Relaxed structures from a DFT study of these cases:
- MoO2Cl2 adsorbed on a full inhibitor layer of butylphosphonic acid (bound by BuPO3H2 → PC4H10O3* + ½ H2; 5.4 per nm²) on bare Cu(111)
- the reaction [C4H10O3P]* + MoO2Cl2 → Cl* + [C4H10O3P]MoO2Cl* at a full inhibitor layer of butylphosphonic acid (bound by BuPO3H2 → PC4H10O3* + ½ H2; 5.4 per nm²) on bare Cu(111)
- the reaction MoO2Cl2 → MoO2Cl* + Cl* at a full inhibitor layer of butylphosphonic acid (bound by BuPO3H2 → PC4H10O3* + ½ H2; 5.4 per nm²) on bare Cu(111)
- MoO2Cl2 adsorbed on a full inhibitor layer of butylphosphonic acid (bound by BuPO3H2 → PC4H10O3* + ½ H2; 5.4 per nm²), less one molecule per cell, on bare Cu(111)
- the reaction [C4H10O3P]* + MoO2Cl2 → Cl* + [C4H10O3P]MoO2Cl* at a full inhibitor layer of butylphosphonic acid (bound by BuPO3H2 → PC4H10O3* + ½ H2; 5.4 per nm²), less one molecule per cell, on bare Cu(111)

They can include metastable forms and reference structures, such as a clean host or a free molecule. Learned potentials proposed many of the starting structures, and made any amorphous part.

A slab (C28Cl2Cu108H70MoO23P7), relaxed in r2SCAN+rVV10 with the first 54 atoms held:
239
Lattice="13.0813 0 0 -6.5407 11.3288 0 0 0 30" pbc="T T F"
Cu 2.907 0 6
Cu 7.267 0 6
Cu 11.628 0 6
Cu 0.727 1.259 6
Cu 5.087 1.259 6
Cu 9.448 1.259 6
Cu -1.454 2.518 6
Cu 2.907 2.518 6
Cu 7.267 2.518 6
Cu 0.727 3.776 6
Cu 5.087 3.776 6
Cu 9.448 3.776 6
Cu -1.454 5.035 6
Cu 2.907 5.035 6
Cu 7.267 5.035 6
Cu -3.634 6.294 6
Cu 0.727 6.294 6
Cu 5.087 6.294 6
Cu -1.454 7.553 6
Cu 2.907 7.553 6
Cu 7.267 7.553 6
Cu -3.634 8.811 6
Cu 0.727 8.811 6
Cu 5.087 8.811 6
Cu -5.814 10.07 6
Cu -1.453 10.07 6
Cu 2.907 10.07 6
Cu 1.454 0 8.056
Cu 5.814 0 8.056
Cu 10.174 0 8.056
Cu -0.727 1.259 8.056
Cu 3.634 1.259 8.056
Cu 7.994 1.259 8.056
Cu 1.454 2.518 8.056
Cu 5.814 2.518 8.056
Cu 10.174 2.518 8.056
Cu -0.727 3.776 8.056
Cu 3.634 3.776 8.056
Cu 7.994 3.776 8.056
Cu -2.907 5.035 8.056
Cu 1.454 5.035 8.056
Cu 5.814 5.035 8.056
Cu -0.727 6.294 8.056
Cu 3.634 6.294 8.056
Cu 7.994 6.294 8.056
Cu -2.907 7.553 8.056
Cu 1.454 7.553 8.056
Cu 5.814 7.553 8.056
Cu -5.087 8.811 8.056
Cu -0.727 8.811 8.056
Cu 3.634 8.811 8.056
Cu -2.907 10.07 8.056
Cu 1.454 10.07 8.056
Cu 5.814 10.07 8.056
Cu 2.172 1.24 10.109
Cu 10.903 1.237 10.082
Cu -0.024 2.493 10.136
Cu 4.359 2.492 10.091
Cu 8.707 2.534 10.115
Cu 2.159 3.761 10.095
Cu 6.543 3.758 10.135
Cu -0.02 4.99 10.115
Cu 4.351 5.027 10.1
Cu 8.719 5.009 10.089
Cu -2.172 6.265 10.111
Cu 2.164 6.274 10.132
Cu 6.521 6.267 10.101
Cu -0.008 7.533 10.067
Cu -4.358 7.556 10.08
Cu -2.202 8.806 10.109
Cu 2.181 8.782 10.078
Cu 6.524 8.797 10.097
Cu 4.36 10.033 10.077
Cu -4.359 10.053 10.138
Cu -0.019 10.082 10.082
Cu 2.146 11.322 10.074
Cu 6.547 11.299 10.055
Cu 4.352 0.006 10.163
Cu 6.528 1.251 10.183
Cu 10.902 3.749 10.174
Cu 4.346 7.521 10.16
Cu 9.444 1.25 12.025
Cu -3.62 6.325 12.037
Cu 7.264 7.55 12.049
Cu 0.73 8.812 12.029
Cu 2.924 10.078 12.042
Cu 5.064 11.268 12.032
Cu 0.716 1.188 12.092
Cu 2.881 2.464 12.079
Cu 5.11 3.752 12.071
Cu 2.891 5.03 12.121
Cu 7.275 5.008 12.132
Cu 0.714 6.234 12.095
Cu -1.474 7.544 12.086
Cu 7.261 10.016 12.123
Cu -1.467 10.074 12.127
Cu 11.598 2.443 12.241
Cu 7.297 2.513 12.214
Cu 0.716 3.671 12.163
Cu 9.482 3.749 12.206
Cu -1.469 5.01 12.226
Cu 5.095 6.235 12.216
Cu 2.855 7.515 12.211
Cu 5.094 8.74 12.162
Cu -3.656 8.804 12.242
Cu -3.636 11.316 12.178
Cu 0.734 11.317 12.224
Cu 5.095 1.245 12.269
O 3.603 3.614 13.641
O 8.229 6.03 13.702
O 6.294 11.253 13.669
O -0.303 5.803 13.828
Cl -0.658 8.709 14.028
O 3.231 10.297 14.013
O 2.432 0.068 14.088
O 10.037 4.317 14.111
O 5.287 8.666 14.109
O 11.304 1.799 14.235
O 7.535 2.496 14.155
O 0.797 3.6 14.212
O 2.458 7.661 14.176
O 5.405 6.158 14.271
O 0.862 11.313 14.343
O 4.908 1.598 14.351
O -3.767 8.903 14.394
Mo 1.84 9.326 14.36
P 9.2 5.413 14.744
P 12.296 0.788 14.825
P 4.295 2.906 14.834
H 9.962 1.632 14.944
H 5.398 4.81 14.939
P 0.38 4.918 14.874
H 1.98 6.411 14.906
H -3.192 7.492 14.946
H 4.668 0.157 15.038
H 0.624 2.393 14.99
P 5.538 7.491 15.018
P -3.649 10.306 15.031
P 7.761 1.311 15.071
H 7.662 8.022 15.054
O -2.962 6.577 15.277
O 5.351 3.904 15.407
O 0.375 1.553 15.527
O 1.646 5.639 15.457
O -2.179 10.644 15.487
O 9.236 1.34 15.583
O 6.977 7.7 15.677
H 7.649 4.031 15.83
H 2.417 1.928 15.852
H 4.091 10.837 15.937
H -1.434 3.938 16.004
H 5.693 10.187 16.144
C 3.165 2.642 16.191
C 8.259 4.869 16.159
H 3.53 7.088 16.17
C 5.115 11.112 16.17
H 2.671 3.608 16.332
C -0.661 4.652 16.302
H 7.584 5.704 16.358
H -5.557 9.945 16.382
H -1.155 5.614 16.465
C 4.51 7.441 16.487
H 6.075 0.617 16.564
C 6.884 1.342 16.643
Cl 1.272 9.173 16.629
C -4.537 10.267 16.584
H 6.432 2.33 16.741
H 4.366 8.465 16.843
H -4.586 11.291 16.961
H 5.333 5.57 17.215
H -3.718 8.346 17.163
H 9.577 3.602 17.307
H 4.179 1.158 17.395
H 0.475 3.198 17.419
C 9.04 4.549 17.428
C 11.738 0.444 17.544
H 11.143 1.365 17.543
C 3.781 2.169 17.512
C 0.078 4.204 17.564
H 9.795 5.32 17.612
C 5.039 6.548 17.611
C -3.891 9.332 17.608
H 8.301 0.107 17.706
H 0.932 4.866 17.741
H -0.312 0.739 17.757
H 4.624 2.81 17.788
C 7.727 1.017 17.88
H -2.906 9.72 17.888
H 5.941 6.993 18.044
H 8.457 1.81 18.061
H 3.106 5.874 18.246
H 1.857 1.649 18.325
H 7.304 3.755 18.425
H 7.35 8.754 18.535
H 3.656 10.581 18.46
C 2.761 2.181 18.645
H -1.678 3.557 18.62
C 8.103 4.476 18.631
H 5.269 9.911 18.616
C 4.7 10.849 18.649
H 7.605 5.445 18.743
C 3.99 6.34 18.698
H 2.449 3.212 18.833
C -0.825 4.22 18.792
C -4.763 9.162 18.846
H 6.074 0.077 18.868
H -1.241 5.226 18.916
C 6.846 0.819 19.106
H 3.658 7.313 19.076
H 6.313 1.75 19.332
H -4.97 10.146 19.286
H -3.907 7.268 19.445
H 4.84 4.503 19.475
H 3.597 0.522 19.767
H 9.311 3.146 19.849
C 4.509 5.479 19.841
C 3.288 1.558 19.929
C 8.808 4.113 19.929
C -4.123 8.247 19.88
C 11.384 0.155 20.024
H 0.262 2.775 19.989
H 10.859 1.113 20.067
C -0.11 3.799 20.067
H 1.588 10.736 20.129
H 9.569 4.856 20.184
H -3.179 8.662 20.241
H 12.436 0.348 20.256
C 7.63 0.359 20.327
H 4.155 2.104 20.308
H 0.745 4.449 20.274
H 5.365 5.951 20.331
H 8.398 1.085 20.6
H 3.742 5.308 20.599
H 2.526 1.563 20.712
H 8.308 8.094 20.743
H 8.105 4.054 20.762
H 4.438 10.846 20.812
H -0.78 3.843 20.928
H 6.979 0.223 21.193

A slab (C28Cl2Cu108H70MoO23P7), relaxed in r2SCAN+rVV10 with the first 54 atoms held:
239
Lattice="13.0813 0 0 -6.5407 11.3288 0 0 0 30" pbc="T T F"
Cu 2.907 0 6
Cu 7.267 0 6
Cu 11.628 0 6
Cu 0.727 1.259 6
Cu 5.087 1.259 6
Cu 9.448 1.259 6
Cu -1.454 2.518 6
Cu 2.907 2.518 6
Cu 7.267 2.518 6
Cu 0.727 3.776 6
Cu 5.087 3.776 6
Cu 9.448 3.776 6
Cu -1.454 5.035 6
Cu 2.907 5.035 6
Cu 7.267 5.035 6
Cu -3.634 6.294 6
Cu 0.727 6.294 6
Cu 5.087 6.294 6
Cu -1.454 7.553 6
Cu 2.907 7.553 6
Cu 7.267 7.553 6
Cu -3.634 8.811 6
Cu 0.727 8.811 6
Cu 5.087 8.811 6
Cu -5.814 10.07 6
Cu -1.453 10.07 6
Cu 2.907 10.07 6
Cu 1.454 0 8.056
Cu 5.814 0 8.056
Cu 10.174 0 8.056
Cu -0.727 1.259 8.056
Cu 3.634 1.259 8.056
Cu 7.994 1.259 8.056
Cu 1.454 2.518 8.056
Cu 5.814 2.518 8.056
Cu 10.174 2.518 8.056
Cu -0.727 3.776 8.056
Cu 3.634 3.776 8.056
Cu 7.994 3.776 8.056
Cu -2.907 5.035 8.056
Cu 1.454 5.035 8.056
Cu 5.814 5.035 8.056
Cu -0.727 6.294 8.056
Cu 3.634 6.294 8.056
Cu 7.994 6.294 8.056
Cu -2.907 7.553 8.056
Cu 1.454 7.553 8.056
Cu 5.814 7.553 8.056
Cu -5.087 8.811 8.056
Cu -0.727 8.811 8.056
Cu 3.634 8.811 8.056
Cu -2.907 10.07 8.056
Cu 1.454 10.07 8.056
Cu 5.814 10.07 8.056
Cu 2.172 1.239 10.109
Cu 10.903 1.237 10.082
Cu -0.024 2.493 10.135
Cu 4.359 2.492 10.09
Cu 8.706 2.534 10.115
Cu 2.159 3.761 10.095
Cu 6.543 3.758 10.135
Cu -0.02 4.99 10.114
Cu 4.351 5.027 10.1
Cu 8.719 5.009 10.089
Cu -2.172 6.265 10.11
Cu 2.164 6.273 10.132
Cu 6.521 6.266 10.1
Cu -0.008 7.533 10.067
Cu -4.358 7.556 10.079
Cu -2.202 8.806 10.109
Cu 2.181 8.782 10.078
Cu 6.524 8.797 10.098
Cu 4.359 10.033 10.077
Cu -4.359 10.053 10.138
Cu -0.018 10.082 10.082
Cu 2.146 11.321 10.074
Cu 6.547 11.299 10.055
Cu 4.352 0.006 10.163
Cu 6.528 1.251 10.183
Cu 10.902 3.749 10.174
Cu 4.346 7.521 10.16
Cu 9.444 1.25 12.024
Cu -3.62 6.325 12.037
Cu 7.265 7.55 12.049
Cu 0.729 8.812 12.029
Cu 2.923 10.077 12.041
Cu 5.064 11.268 12.032
Cu 0.716 1.188 12.092
Cu 2.881 2.464 12.079
Cu 5.11 3.752 12.071
Cu 2.891 5.03 12.121
Cu 7.275 5.008 12.131
Cu 0.714 6.234 12.095
Cu -1.474 7.544 12.086
Cu 7.261 10.016 12.123
Cu -1.467 10.073 12.127
Cu 11.598 2.442 12.24
Cu 7.297 2.513 12.214
Cu 0.716 3.671 12.163
Cu 9.481 3.748 12.205
Cu -1.47 5.01 12.226
Cu 5.095 6.235 12.216
Cu 2.855 7.515 12.211
Cu 5.094 8.74 12.162
Cu -3.655 8.804 12.242
Cu -3.636 11.316 12.178
Cu 0.734 11.317 12.224
Cu 5.095 1.245 12.269
O 3.603 3.614 13.641
O 8.229 6.031 13.702
O 6.294 11.252 13.668
O -0.303 5.802 13.828
Cl -0.657 8.709 14.028
O 3.231 10.297 14.012
O 2.432 0.068 14.088
O 10.037 4.317 14.111
O 5.287 8.665 14.109
O 11.303 1.799 14.235
O 7.534 2.495 14.155
O 0.798 3.6 14.212
O 2.459 7.661 14.176
O 5.404 6.157 14.271
O 0.861 11.313 14.343
O 4.907 1.597 14.35
O -3.768 8.903 14.393
Mo 1.841 9.325 14.36
P 9.2 5.414 14.744
P 12.296 0.788 14.825
P 4.295 2.905 14.834
H 9.962 1.632 14.944
H 5.397 4.809 14.939
P 0.38 4.918 14.874
H 1.981 6.41 14.906
H -3.193 7.492 14.946
H 4.667 0.157 15.038
H 0.624 2.392 14.989
P 5.538 7.491 15.018
P -3.65 10.305 15.031
P 7.761 1.311 15.071
H 7.661 8.019 15.054
O -2.962 6.577 15.277
O 5.351 3.903 15.407
O 0.374 1.553 15.527
O 1.645 5.638 15.457
O -2.18 10.643 15.487
O 9.236 1.34 15.583
O 6.976 7.698 15.677
H 7.649 4.03 15.83
H 2.416 1.928 15.851
H 4.09 10.838 15.937
H -1.434 3.937 16.004
H 5.693 10.187 16.144
C 3.164 2.641 16.191
C 8.259 4.869 16.159
H 3.53 7.087 16.171
C 5.115 11.112 16.17
H 2.671 3.608 16.332
C -0.661 4.651 16.302
H 7.584 5.704 16.358
H -5.558 9.943 16.382
H -1.155 5.613 16.464
C 4.51 7.441 16.487
H 6.075 0.617 16.564
C 6.884 1.342 16.643
Cl 1.273 9.173 16.63
C -4.538 10.267 16.583
H 6.432 2.33 16.74
H 4.366 8.465 16.843
H -4.588 11.291 16.96
H 5.332 5.57 17.215
H -3.718 8.345 17.163
H 9.577 3.602 17.308
H 4.177 1.155 17.394
H 0.474 3.197 17.419
C 9.041 4.549 17.428
C 11.738 0.444 17.543
H 11.143 1.365 17.543
C 3.78 2.167 17.511
C 0.078 4.204 17.564
H 9.795 5.32 17.612
C 5.039 6.547 17.611
C -3.891 9.332 17.608
H 8.299 0.107 17.706
H 0.932 4.866 17.74
H -0.311 0.739 17.756
H 4.624 2.807 17.787
C 7.727 1.017 17.88
H -2.906 9.721 17.887
H 5.941 6.992 18.044
H 8.458 1.81 18.059
H 3.105 5.875 18.246
H 1.856 1.649 18.324
H 7.304 3.756 18.425
H 7.351 8.753 18.536
H 3.655 10.584 18.462
C 2.761 2.179 18.644
H -1.677 3.557 18.621
C 8.103 4.477 18.631
H 5.268 9.911 18.616
C 4.701 10.85 18.649
H 7.606 5.446 18.744
C 3.99 6.339 18.698
H 2.45 3.211 18.834
C -0.825 4.22 18.792
C -4.762 9.163 18.846
H 6.072 0.083 18.87
H -1.241 5.227 18.915
C 6.847 0.822 19.107
H 3.659 7.313 19.078
H 6.318 1.755 19.334
H -4.971 10.147 19.285
H -3.904 7.27 19.448
H 4.838 4.501 19.474
H 3.594 0.518 19.765
H 9.31 3.145 19.848
C 4.509 5.477 19.841
C 3.287 1.555 19.928
C 8.809 4.113 19.929
C -4.121 8.251 19.882
C 11.388 0.155 20.025
H 0.263 2.777 19.99
H 10.865 1.115 20.068
C -0.109 3.801 20.067
H 1.584 10.733 20.128
H 9.57 4.855 20.184
H -3.177 8.667 20.241
H 12.44 0.345 20.255
C 7.631 0.359 20.327
H 4.155 2.099 20.306
H 0.746 4.45 20.273
H 5.366 5.948 20.33
H 8.404 1.081 20.597
H 3.742 5.307 20.6
H 2.526 1.561 20.712
H 8.31 8.098 20.745
H 8.105 4.054 20.762
H 4.44 10.847 20.812
H -0.779 3.846 20.929
H 6.981 0.227 21.194

A slab (C28Cl2Cu108H70MoO23P7), relaxed in r2SCAN+rVV10 with the first 54 atoms held:
239
Lattice="13.0813 0 0 -6.5407 11.3288 0 0 0 30" pbc="T T F"
Cu 2.907 0 6
Cu 7.267 0 6
Cu 11.628 0 6
Cu 0.727 1.259 6
Cu 5.087 1.259 6
Cu 9.448 1.259 6
Cu -1.454 2.518 6
Cu 2.907 2.518 6
Cu 7.267 2.518 6
Cu 0.727 3.776 6
Cu 5.087 3.776 6
Cu 9.448 3.776 6
Cu -1.454 5.035 6
Cu 2.907 5.035 6
Cu 7.267 5.035 6
Cu -3.634 6.294 6
Cu 0.727 6.294 6
Cu 5.087 6.294 6
Cu -1.454 7.553 6
Cu 2.907 7.553 6
Cu 7.267 7.553 6
Cu -3.634 8.811 6
Cu 0.727 8.811 6
Cu 5.087 8.811 6
Cu -5.814 10.07 6
Cu -1.453 10.07 6
Cu 2.907 10.07 6
Cu 1.454 0 8.056
Cu 5.814 0 8.056
Cu 10.174 0 8.056
Cu -0.727 1.259 8.056
Cu 3.634 1.259 8.056
Cu 7.994 1.259 8.056
Cu 1.454 2.518 8.056
Cu 5.814 2.518 8.056
Cu 10.174 2.518 8.056
Cu -0.727 3.776 8.056
Cu 3.634 3.776 8.056
Cu 7.994 3.776 8.056
Cu -2.907 5.035 8.056
Cu 1.454 5.035 8.056
Cu 5.814 5.035 8.056
Cu -0.727 6.294 8.056
Cu 3.634 6.294 8.056
Cu 7.994 6.294 8.056
Cu -2.907 7.553 8.056
Cu 1.454 7.553 8.056
Cu 5.814 7.553 8.056
Cu -5.087 8.811 8.056
Cu -0.727 8.811 8.056
Cu 3.634 8.811 8.056
Cu -2.907 10.07 8.056
Cu 1.454 10.07 8.056
Cu 5.814 10.07 8.056
Cu 2.182 1.232 10.13
Cu 6.539 1.227 10.108
Cu 10.881 1.25 10.101
Cu -0.023 2.498 10.066
Cu 4.34 2.51 10.106
Cu 8.728 2.505 10.149
Cu 2.178 3.742 10.077
Cu 6.531 3.747 10.104
Cu -0.014 5.042 10.111
Cu 4.381 5.023 10.117
Cu 8.711 5 10.082
Cu -2.189 6.259 10.106
Cu 2.168 6.281 10.078
Cu 6.525 6.288 10.098
Cu -0.003 7.535 10.081
Cu 4.353 7.535 10.118
Cu 8.713 7.545 10.1
Cu -2.203 8.805 10.095
Cu 2.175 8.8 10.08
Cu 6.535 8.808 10.142
Cu -0.009 10.047 10.125
Cu 4.356 10.069 10.093
Cu -2.197 11.317 10.081
Cu 2.155 11.326 10.114
Cu 6.54 11.296 10.088
Cu 10.888 3.776 10.168
Cu -4.366 10.045 10.167
Cu 2.884 5.003 12.043
Cu 5.079 1.245 12.073
Cu 0.737 1.259 12.061
Cu -1.459 2.534 12.125
Cu 7.256 2.452 12.133
Cu 5.077 3.738 12.147
Cu 0.72 3.764 12.051
Cu 7.224 4.958 12.054
Cu -3.613 6.257 12.06
Cu -1.467 7.535 12.061
Cu 2.901 7.526 12.098
Cu 7.25 7.562 12.118
Cu 0.684 8.794 12.124
Cu 5.077 8.832 12.123
Cu 2.883 10.049 12.074
Cu -1.483 10.056 12.103
Cu 5.078 11.305 12.085
Cu 9.448 1.216 12.17
Cu 2.858 2.5 12.181
Cu 9.449 3.739 12.241
Cu -1.448 5.029 12.249
Cu 0.719 6.252 12.154
Cu 5.062 6.279 12.183
Cu -3.623 8.742 12.216
Cu -5.777 10.055 12.236
Cu -3.619 11.312 12.179
Cu 0.67 11.266 12.202
O 7.921 6.079 13.607
O -0.639 1.106 13.669
Cl 1.506 7.595 13.991
O 4.532 8.997 14.029
O -2.365 10.923 13.981
O 9.538 0.663 14.091
O 5.17 3.415 14.09
O -0.719 5.194 14.135
O 2.771 2.535 14.23
O 4.991 6.485 14.234
O 9.162 4.003 14.341
O -3.168 8.541 14.302
O -5.825 10.42 14.344
O 0.66 10.977 14.314
H 8.209 2.84 14.615
O 7.528 2.089 14.677
H 4.024 5.556 14.73
P 0.028 0.363 14.846
P 8.211 0.67 14.836
P 8.571 5.338 14.794
P 3.885 3.358 14.88
P 5.052 7.868 14.902
H 6.882 9.04 14.939
P -2.497 9.751 14.942
H 1.734 1.795 14.995
O 3.334 4.839 15.046
H -3.301 7.17 14.965
H -0.286 9.977 14.999
O 6.548 8.156 15.302
O -3.403 6.254 15.388
O -0.99 9.336 15.392
H 1.751 5.071 15.463
O 1.029 1.32 15.564
P -0.501 5.243 15.617
H 4.596 10.741 15.687
H -1.575 3.18 15.771
H 6.633 4.396 15.752
C 11.903 0.055 16.124
O 0.972 4.951 16.058
C 7.411 5.068 16.125
H 3.116 7.424 16.129
O -0.866 6.644 16.222
H -4.123 10.883 16.22
H 11.43 1.027 16.297
H 6.958 6.044 16.308
H 4.398 1.637 16.37
C 4.103 7.795 16.41
C 4.212 2.708 16.514
C -1.439 3.994 16.491
C -3.322 10.187 16.473
C 8.53 0.451 16.582
H -2.426 4.424 16.648
H 3.943 8.827 16.731
H 2.411 10.779 16.701
H 9.319 1.168 16.834
H 5.163 3.143 16.836
H -4.767 8.61 16.762
O 1.326 8.767 16.96
H -2.59 10.729 17.078
H 6.505 -0.001 17.213
H 2.165 2.57 17.201
H 8.506 3.554 17.228
H 4.859 5.942 17.224
H -3.154 8.138 17.197
C -3.858 8.975 17.247
Mo -0.192 8.115 17.319
H 6.325 9.822 17.269
C 8.079 4.549 17.402
C 5.933 10.833 17.43
C 7.342 0.634 17.523
H 6.986 1.669 17.467
C 3.125 2.951 17.559
C 4.676 6.969 17.556
H 0.242 0.121 17.743
H -0.33 2.551 17.661
H 2.987 4.029 17.703
H 8.914 5.21 17.658
C -0.839 3.506 17.824
H 5.646 7.381 17.86
O -1.12 9.265 18.144
H -0.07 4.192 18.181
H 4.024 10.23 18.239
H 6.304 3.811 18.381
H 2.772 6.505 18.401
H 10.384 2.689 18.551
C 7.126 4.504 18.59
C 4.898 10.811 18.55
H 11.072 0.502 18.713
H 3.66 1.227 18.732
H 6.666 5.488 18.705
C 3.713 6.948 18.737
C -4.13 9.284 18.714
H -4.895 10.061 18.791
C 3.462 2.294 18.891
C -1.909 3.369 18.899
C 7.725 0.292 18.96
H -2.393 4.343 19.027
H 7.629 7.589 19.017
H 3.471 7.977 19.025
H 1.495 10.572 19.001
Cl 0.222 6.736 19.106
H 8.607 0.882 19.242
H -3.222 9.691 19.166
H 4.395 2.717 19.281
H -3.772 7.285 19.459
C -4.565 8.039 19.473
H 1.429 1.988 19.558
H 4.428 5.135 19.694
H 5.781 9.211 19.717
H -0.817 11.266 19.697
H 8.271 3.129 19.824
C 2.347 2.464 19.911
C 7.802 4.113 19.895
C 4.233 6.182 19.944
C 5.444 10.242 19.851
C 6.599 0.538 19.953
H 6.3 1.588 19.953
H 2.124 3.522 20.074
H -0.9 1.914 20.157
C -1.367 2.898 20.239
H 8.58 4.834 20.162
H 6.299 10.822 20.211
H 5.167 6.611 20.319
H 8.282 8.258 20.516
H -0.611 3.591 20.615
H 4.685 10.246 20.635
H 7.083 4.081 20.716
H 3.507 6.2 20.759
H 2.607 2.021 20.873
H 6.901 0.277 20.969
H 10.92 2.828 20.985
